Relaxed structures: P42/mnm IrO2(100) on P-4m2 AlInP2(112) [zincblende (110)]

3 cells of IrO2(100) on 1 of AlInP2(112), with [01-1] along [1-10]; the film is strained by +3.6% and +3.3% in the plane and −4.7% along its normal. The learned potential PET-MAD placed the film on the substrate, for up to three pairs of terminations. DFT then relaxed up to 6 Å on each side of the interface, with the rest of the substrate held and the rest of the film rigid, and the same atoms of each slab alone.

The interface (9 Al, 9 In, 18 Ir, 36 O and 18 P atoms), relaxed in r2SCAN+rVV10:
90
Lattice="5.6563 0 0 0 8.0216 0 0 0 43.2" pbc="T T F"
P 4.181 5.844 6.67
P 3.98 2.04 6.833
In 5.264 7.989 7.349
Al 5.234 3.911 7.396
In 2.826 5.938 8.846
Al 2.815 1.945 8.893
P 1.394 3.85 8.872
P 1.422 0.022 9.064
P 4.225 1.855 10.847
In 5.631 3.963 10.989
P 4.2 6.053 11.017
Al 5.641 7.956 10.98
P 1.414 7.875 12.871
In 2.828 1.949 12.961
Al 2.828 5.96 12.961
P 1.414 4.045 13.051
P 4.242 5.881 14.876
Al 0 3.966 14.966
In 0 7.977 14.966
P 4.242 2.051 15.056
P 1.414 3.887 16.882
Al 2.828 1.972 16.972
In 2.828 5.983 16.972
P 1.414 0.057 17.062
P 4.24 1.912 18.855
In 5.647 3.993 18.928
Al 5.624 8.015 18.977
P 4.228 6.075 19.143
P 1.473 7.956 20.81
In 2.932 1.998 21.012
P 1.358 4.044 21.03
Al 2.68 5.988 21.008
Al 5.315 4.163 22.735
P 4.695 1.94 22.87
In 1.002 0.39 23.253
P 3.379 5.559 23.291
O 4.01 6.951 23.98
O 2.143 2.131 24.055
O 0.467 4.845 24.114
Ir 2.108 4.05 24.838
Ir 3.779 1.306 24.876
Ir 0.134 6.607 24.957
O 3.693 3.115 25.642
O 5.428 0.414 25.734
O 1.799 5.847 25.734
O 0.786 3.059 26.207
O 2.616 0.369 26.261
O 4.508 5.692 26.264
Ir 0.983 1.219 27.048
Ir 4.796 3.88 27.052
Ir 2.897 6.573 27.096
O 5.017 2.06 27.872
O 3.136 4.72 27.885
O 1.236 7.411 27.89
O 2.181 2.05 28.363
O 0.293 4.725 28.379
O 4.073 7.402 28.398
Ir 3.829 1.218 29.193
Ir 1.944 3.884 29.192
Ir 0.059 6.563 29.201
O 5.481 0.38 29.995
O 3.596 3.054 29.995
O 1.71 5.728 29.995
O 2.653 0.376 30.53
O 0.767 3.05 30.53
O 4.538 5.724 30.53
Ir 0.995 1.204 31.33
Ir 4.766 3.878 31.33
Ir 2.88 6.552 31.33
O 5.011 2.049 32.172
O 3.125 4.723 32.172
O 1.24 7.397 32.172
O 2.192 2.054 32.625
O 0.307 4.728 32.625
O 4.078 7.402 32.625
Ir 3.82 1.201 33.475
Ir 1.934 3.875 33.475
Ir 0.049 6.549 33.475
O 5.407 0.32 34.374
O 3.521 2.994 34.374
O 1.636 5.668 34.374
O 2.646 0.369 34.773
O 0.76 3.043 34.773
O 4.531 5.717 34.773
Ir 0.961 1.178 35.582
Ir 4.732 3.852 35.582
Ir 2.846 6.526 35.582
O 5.211 2.183 36.531
O 3.325 4.857 36.531
O 1.44 7.531 36.531

The slab of P-4m2 AlInP2(112) [zincblende (110)] alone (9 Al, 9 In and 18 P atoms), relaxed in r2SCAN+rVV10:
36
Lattice="5.6563 0 0 0 8.0216 0 0 0 30.24" pbc="T T F"
P 4.181 5.844 6.824
P 3.98 2.04 6.986
Al 5.234 3.911 7.549
In 5.264 7.989 7.503
Al 2.815 1.945 9.047
P 1.394 3.85 9.025
In 2.826 5.938 8.999
P 1.422 0.022 9.217
P 4.225 1.855 11
In 5.631 3.963 11.142
Al 5.641 7.956 11.134
P 4.2 6.053 11.17
P 1.414 7.875 13.024
In 2.828 1.949 13.114
Al 2.828 5.96 13.114
P 1.414 4.045 13.204
P 4.242 5.881 15.03
Al 0 3.966 15.12
In 0 7.977 15.12
P 4.242 2.051 15.21
P 1.414 3.887 17.035
Al 2.828 1.972 17.125
In 2.828 5.983 17.125
P 1.414 0.057 17.215
P 4.2 1.878 19.076
In 5.632 3.968 19.104
Al 5.646 8 19.113
P 4.228 6.08 19.236
P 1.421 7.906 21.032
P 1.41 4.081 21.211
Al 2.831 5.992 21.2
In 2.833 1.982 21.257
Al 5.245 4.023 22.678
In 5.264 7.968 22.763
P 3.982 5.881 23.268
P 4.185 2.099 23.427

The strained slab of P42/mnm IrO2(100) alone (18 Ir and 36 O atoms), relaxed in r2SCAN+rVV10:
54
Lattice="5.6563 0 0 0 8.0216 0 0 0 25.6" pbc="T T F"
O 2.308 2.154 6.593
O 0.422 4.828 6.593
O 4.193 7.502 6.594
Ir 3.801 1.209 7.494
Ir 1.916 3.882 7.494
Ir 0.03 6.556 7.494
O 5.488 0.397 8.284
O 3.603 3.071 8.284
O 1.718 5.745 8.284
O 2.611 0.362 8.742
O 0.725 3.036 8.742
O 4.496 5.71 8.742
Ir 0.999 1.223 9.604
Ir 4.77 3.897 9.604
Ir 2.885 6.571 9.604
O 5.028 2.073 10.437
O 3.142 4.747 10.437
O 1.257 7.421 10.437
O 2.204 2.076 10.909
O 0.318 4.75 10.909
O 4.089 7.424 10.909
Ir 3.839 1.231 11.741
Ir 1.953 3.905 11.741
Ir 0.068 6.578 11.741
O 5.493 0.398 12.539
O 3.607 3.072 12.539
O 1.722 5.746 12.539
O 2.664 0.394 13.074
O 0.779 3.068 13.074
O 4.55 5.742 13.074
Ir 1.006 1.222 13.874
Ir 4.777 3.895 13.874
Ir 2.892 6.569 13.874
O 5.022 2.067 14.715
O 3.137 4.741 14.715
O 1.251 7.415 14.715
O 2.204 2.071 15.169
O 0.318 4.745 15.169
O 4.089 7.419 15.169
Ir 3.831 1.219 16.018
Ir 1.946 3.893 16.018
Ir 0.06 6.567 16.018
O 5.418 0.338 16.918
O 3.533 3.012 16.918
O 1.647 5.686 16.918
O 2.657 0.387 17.317
O 0.772 3.061 17.317
O 4.543 5.735 17.317
Ir 0.973 1.195 18.126
Ir 4.743 3.869 18.126
Ir 2.858 6.543 18.126
O 5.222 2.201 19.075
O 3.337 4.875 19.075
O 1.451 7.548 19.075
